Relaxed surfaces of Sr2Pd2Au15 (R-3m)

Miller indices refer to the conventional cell with roughly a = 9.7 Å, c = 14.1 Å. A slab's termination, or an adsorbate's site, needn't be the most stable one. Unless it was free, the lattice is the bulk crystal's, which may come from another functional.

A (10-11) slab (30 Au, 4 Pd and 4 Sr atoms), relaxed in RPBE with the first 19 atoms held:
38
Lattice="7.3875 0 0 -0.8918 7.3334 0 0 0 29.5736" pbc="T T F"
Au 2.075 4.705 6.868
Au 2.561 2.042 7.565
Au 4.778 4.545 7.565
Au -0.006 3.232 7.771
Au 3.286 6.949 7.771
Sr -0.427 6.922 7.912
Au 5.136 1.994 8.893
Au 2.845 0.726 10.066
Au 6.118 4.422 10.066
Sr 2.55 4.285 10.189
Au 0.158 1.816 10.437
Au 4.712 6.957 10.437
Au 0.084 6.469 11.493
Pd 4.703 2.377 11.901
Au 1.91 1.58 12.617
Au 0.158 3.772 12.617
Au 5.158 5.247 12.617
Au 2.77 6.721 12.617
Pd 6.504 0.782 13.333
Au 2.845 4.024 13.716
Au 3.65 1.349 14.814
Au 5.597 3.547 14.814
Sr 0.387 6.201 15.024
Au 0.977 2.445 15.153
Au 4.187 6.069 15.153
Au 6.04 1.194 16.248
Au -0.338 3.676 17.348
Au 2.806 7.225 17.348
Au 1.105 1.012 17.612
Sr 3.425 3.51 17.616
Au 5.624 6.115 17.612
Au 1.204 5.477 19.008
Pd 5.533 1.643 19.12
Au 2.842 0.971 19.901
Au 0.725 2.73 19.922
Au 5.875 4.395 19.901
Au 3.873 6.284 19.922
Pd -0.771 7.227 20.019

A (10-11) slab with O added as an adsorbate (30 Au, 1 O, 4 Pd and 4 Sr atoms), relaxed in RPBE with the first 19 atoms held:
39
Lattice="7.3875 0 0 -0.8918 7.3334 0 0 0 29.5736" pbc="T T F"
Pd -0.771 7.226 7.032
Au 0.724 2.734 7.137
Au 3.869 6.285 7.137
Au 2.844 0.975 7.157
Au 5.871 4.393 7.157
Pd 5.535 1.641 7.939
Au 1.199 5.482 8.063
Au 1.107 1.012 9.44
Au 5.625 6.112 9.44
Sr 3.427 3.508 9.455
Au -0.345 3.673 9.718
Au 2.808 7.232 9.718
Au 6.05 1.185 10.811
Au 0.975 2.434 11.906
Au 4.197 6.071 11.906
Sr 0.378 6.208 12.029
Au 3.662 1.344 12.277
Au 5.604 3.536 12.277
Au 2.845 4.024 13.333
Pd 6.484 0.748 13.705
Au 1.861 1.49 14.429
Au 0.161 3.722 14.412
Au 5.156 5.26 14.494
Au 2.838 6.735 14.478
Pd 4.617 2.361 15.04
Au 0.104 6.344 15.63
Au -0.038 1.557 16.472
Au 2.88 0.631 16.931
Sr 2.423 4.093 16.874
Au 6.165 4.159 16.912
Au 4.683 6.566 17.021
Au 5.13 1.813 18.142
Au 0.032 2.923 19.162
Au 4.66 4.422 19.289
Au 3.132 6.857 19.339
Au 2.695 2.066 19.47
Sr -0.395 6.91 19.498
Au 1.93 4.434 20.351
O 1.493 6.42 20.764

A (10-11) slab with O added as an adsorbate (30 Au, 1 O, 4 Pd and 4 Sr atoms), relaxed in RPBE with the first 19 atoms held:
39
Lattice="7.3875 0 0 -0.8918 7.3334 0 0 0 29.5736" pbc="T T F"
Pd -0.771 7.226 7.032
Au 0.724 2.734 7.137
Au 3.869 6.285 7.137
Au 2.844 0.975 7.157
Au 5.871 4.393 7.157
Pd 5.535 1.641 7.939
Au 1.199 5.482 8.063
Au 1.107 1.012 9.44
Au 5.625 6.112 9.44
Sr 3.427 3.508 9.455
Au -0.345 3.673 9.718
Au 2.808 7.232 9.718
Au 6.05 1.185 10.811
Au 0.975 2.434 11.906
Au 4.197 6.071 11.906
Sr 0.378 6.208 12.029
Au 3.662 1.344 12.277
Au 5.604 3.536 12.277
Au 2.845 4.024 13.333
Pd 6.481 0.803 13.74
Au 1.898 1.578 14.455
Au 0.151 3.768 14.451
Au 5.159 5.259 14.455
Au 2.773 6.728 14.451
Pd 4.689 2.39 15.177
Au 0.098 6.456 15.599
Au 0.149 1.798 16.629
Au 4.729 6.969 16.629
Sr 2.524 4.308 16.901
Au 2.86 0.74 16.989
Au 6.106 4.405 16.989
Au 5.18 1.955 18.165
Au 0.062 3.214 19.192
Au 3.312 6.884 19.192
Au 2.688 2.205 19.444
Au 4.631 4.399 19.444
Sr -0.545 7.026 19.543
Au 2.038 4.738 20.41
O 0.647 5.97 21.113

A (10-11) slab (30 Au, 4 Pd and 4 Sr atoms), relaxed in RPBE with the first 19 atoms held:
38
Lattice="7.3875 0 0 -0.8918 7.3334 0 0 0 29.5736" pbc="T T F"
Pd -0.771 7.226 7.032
Au 0.724 2.734 7.137
Au 3.869 6.285 7.137
Au 2.844 0.975 7.157
Au 5.871 4.393 7.157
Pd 5.535 1.641 7.939
Au 1.199 5.482 8.063
Au 1.107 1.012 9.44
Au 5.625 6.112 9.44
Sr 3.427 3.508 9.455
Au -0.345 3.673 9.718
Au 2.808 7.232 9.718
Au 6.05 1.185 10.811
Au 0.975 2.434 11.906
Au 4.197 6.071 11.906
Sr 0.378 6.208 12.029
Au 3.662 1.344 12.277
Au 5.604 3.536 12.277
Au 2.845 4.024 13.333
Pd 6.511 0.78 13.734
Au 1.889 1.556 14.449
Au 0.172 3.768 14.442
Au 5.173 5.262 14.449
Au 2.782 6.715 14.436
Pd 4.675 2.388 15.102
Au 0.109 6.434 15.618
Au 0.116 1.784 16.618
Au 4.723 6.969 16.632
Au 2.914 0.703 16.947
Sr 2.573 4.246 16.914
Au 6.119 4.333 16.948
Au 5.13 1.971 18.211
Sr -0.387 6.857 19.117
Au 0.004 3.208 19.284
Au 3.278 6.907 19.282
Au 2.537 1.99 19.469
Au 4.8 4.537 19.483
Au 2.1 4.654 20.208

A (10-11) slab with OH added as an adsorbate (30 Au, 1 H, 1 O, 4 Pd and 4 Sr atoms), relaxed in RPBE with the first 19 atoms held:
40
Lattice="7.3875 0 0 -0.8918 7.3334 0 0 0 29.5736" pbc="T T F"
Pd -0.771 7.226 7.032
Au 0.724 2.734 7.137
Au 3.869 6.285 7.137
Au 2.844 0.975 7.157
Au 5.871 4.393 7.157
Pd 5.535 1.641 7.939
Au 1.199 5.482 8.063
Au 1.107 1.012 9.44
Au 5.625 6.112 9.44
Sr 3.427 3.508 9.455
Au -0.345 3.673 9.718
Au 2.808 7.232 9.718
Au 6.05 1.185 10.811
Au 0.975 2.434 11.906
Au 4.197 6.071 11.906
Sr 0.378 6.208 12.029
Au 3.662 1.344 12.277
Au 5.604 3.536 12.277
Au 2.845 4.024 13.333
Pd 6.49 0.796 13.739
Au 0.152 3.762 14.446
Au 1.902 1.575 14.455
Au 5.163 5.258 14.452
Au 2.782 6.733 14.451
Pd 4.687 2.389 15.16
Au 0.104 6.452 15.588
Au 0.124 1.796 16.607
Au 4.723 6.98 16.615
Sr 2.533 4.3 16.892
Au 2.851 0.722 17
Au 6.124 4.405 16.985
Au 5.156 1.974 18.152
Au 0.031 3.214 19.225
Au 3.318 6.908 19.227
Au 2.639 2.205 19.425
Au 4.654 4.46 19.431
Sr -0.496 6.99 19.416
Au 2.029 4.735 20.403
O 0.526 6.204 21.344
H 0.919 6.493 22.18

A (10-11) slab with OH added as an adsorbate (30 Au, 1 H, 1 O, 4 Pd and 4 Sr atoms), relaxed in RPBE with the first 19 atoms held:
40
Lattice="7.3875 0 0 -0.8918 7.3334 0 0 0 29.5736" pbc="T T F"
Pd -0.771 7.226 7.032
Au 0.724 2.734 7.137
Au 3.869 6.285 7.137
Au 2.844 0.975 7.157
Au 5.871 4.393 7.157
Pd 5.535 1.641 7.939
Au 1.199 5.482 8.063
Au 1.107 1.012 9.44
Au 5.625 6.112 9.44
Sr 3.427 3.508 9.455
Au -0.345 3.673 9.718
Au 2.808 7.232 9.718
Au 6.05 1.185 10.811
Au 0.975 2.434 11.906
Au 4.197 6.071 11.906
Sr 0.378 6.208 12.029
Au 3.662 1.344 12.277
Au 5.604 3.536 12.277
Au 2.845 4.024 13.333
Pd 6.521 0.782 13.736
Au 0.161 3.737 14.446
Au 5.191 5.281 14.435
Au 1.901 1.568 14.459
Au 2.798 6.726 14.454
Pd 4.697 2.414 15.071
Au 0.147 6.45 15.589
Au 4.79 7.042 16.581
Au 0.226 1.8 16.731
Sr 2.617 4.272 16.939
Au 6.155 4.37 16.913
Au 2.931 0.742 16.966
Au 5.165 2.026 18.164
Au 0.063 3.364 19.224
Au 3.428 6.889 19.201
Sr -0.383 6.898 19.424
Au 2.691 1.979 19.524
Au 4.831 4.511 19.47
Au 2.176 4.685 20.224
O 1.17 0.916 21.103
H 1.172 1.462 21.901

A (10-11) slab with H added as an adsorbate (30 Au, 1 H, 4 Pd and 4 Sr atoms), relaxed in RPBE with the first 19 atoms held:
39
Lattice="7.3875 0 0 -0.8918 7.3334 0 0 0 29.5736" pbc="T T F"
Au 2.075 4.705 6.868
Au 2.561 2.042 7.565
Au 4.778 4.545 7.565
Au -0.006 3.232 7.771
Au 3.286 6.949 7.771
Sr -0.427 6.922 7.912
Au 5.136 1.994 8.893
Au 2.845 0.726 10.066
Au 6.118 4.422 10.066
Sr 2.55 4.285 10.189
Au 0.158 1.816 10.437
Au 4.712 6.957 10.437
Au 0.084 6.469 11.493
Pd 4.703 2.377 11.901
Au 1.91 1.58 12.617
Au 0.158 3.772 12.617
Au 5.158 5.247 12.617
Au 2.77 6.721 12.617
Pd 6.504 0.782 13.333
Au 2.854 4.026 13.726
Au 3.67 1.371 14.804
Au 5.603 3.598 14.853
Sr 0.394 6.219 15.016
Au 0.983 2.447 15.151
Au 4.181 6.098 15.151
Au 6.039 1.236 16.267
Au -0.288 3.738 17.33
Au 2.81 7.234 17.352
Au 1.11 1.02 17.605
Sr 3.427 3.511 17.638
Au 5.609 6.142 17.607
Au 1.21 5.478 19.067
Pd 5.468 1.656 19.315
Au 2.786 0.929 19.933
Au 0.73 2.734 19.906
Au 5.892 4.449 19.932
Au 3.848 6.285 19.939
Pd -0.792 7.213 20.018
H 4.89 2.96 20.21

A (10-11) slab with H added as an adsorbate (30 Au, 1 H, 4 Pd and 4 Sr atoms), relaxed in RPBE with the first 19 atoms held:
39
Lattice="7.3875 0 0 -0.8918 7.3334 0 0 0 29.5736" pbc="T T F"
Au 2.075 4.705 6.868
Au 2.561 2.042 7.565
Au 4.778 4.545 7.565
Au -0.006 3.232 7.771
Au 3.286 6.949 7.771
Sr -0.427 6.922 7.912
Au 5.136 1.994 8.893
Au 2.845 0.726 10.066
Au 6.118 4.422 10.066
Sr 2.55 4.285 10.189
Au 0.158 1.816 10.437
Au 4.712 6.957 10.437
Au 0.084 6.469 11.493
Pd 4.703 2.377 11.901
Au 1.91 1.58 12.617
Au 0.158 3.772 12.617
Au 5.158 5.247 12.617
Au 2.77 6.721 12.617
Pd 6.504 0.782 13.333
Au 2.847 4.022 13.727
Au 3.642 1.351 14.822
Au 5.595 3.555 14.822
Sr 0.38 6.207 15.026
Au 0.976 2.446 15.161
Au 4.185 6.07 15.161
Au 6.034 1.199 16.247
Au -0.33 3.708 17.337
Au 2.775 7.213 17.337
Au 1.083 1.023 17.634
Sr 3.404 3.529 17.602
Au 5.611 6.135 17.634
Au 1.189 5.49 19.039
Pd 5.523 1.651 19.238
Au 2.828 1.019 19.917
Au 0.711 2.763 19.93
Au 5.825 4.403 19.917
Au 3.838 6.294 19.93
H 4.465 2.589 20.061
Pd -0.768 7.224 20.05

A (10-11) slab with S added as an adsorbate (30 Au, 4 Pd, 1 S and 4 Sr atoms), relaxed in RPBE with the first 19 atoms held:
39
Lattice="7.3875 0 0 -0.8918 7.3334 0 0 0 29.5736" pbc="T T F"
Pd -0.771 7.226 7.032
Au 0.724 2.734 7.137
Au 3.869 6.285 7.137
Au 2.844 0.975 7.157
Au 5.871 4.393 7.157
Pd 5.535 1.641 7.939
Au 1.199 5.482 8.063
Au 1.107 1.012 9.44
Au 5.625 6.112 9.44
Sr 3.427 3.508 9.455
Au -0.345 3.673 9.718
Au 2.808 7.232 9.718
Au 6.05 1.185 10.811
Au 0.975 2.434 11.906
Au 4.197 6.071 11.906
Sr 0.378 6.208 12.029
Au 3.662 1.344 12.277
Au 5.604 3.536 12.277
Au 2.845 4.024 13.333
Pd 6.494 0.746 13.739
Au 1.878 1.551 14.438
Au 0.16 3.748 14.435
Au 5.164 5.228 14.485
Au 2.814 6.74 14.458
Pd 4.673 2.385 15.075
Au 0.129 6.433 15.607
Au 0.1 1.776 16.632
Au 4.733 6.935 16.661
Sr 2.53 4.237 16.87
Au 2.835 0.784 16.964
Au 6.244 4.354 16.997
Au 5.072 1.986 18.119
Au 3.154 6.837 19.174
Sr -0.412 6.967 19.2
Au -0.238 3.308 19.444
Au 4.686 4.598 19.354
Au 2.722 1.9 19.641
Au 2.136 4.725 20.446
S 1.147 2.657 21.292
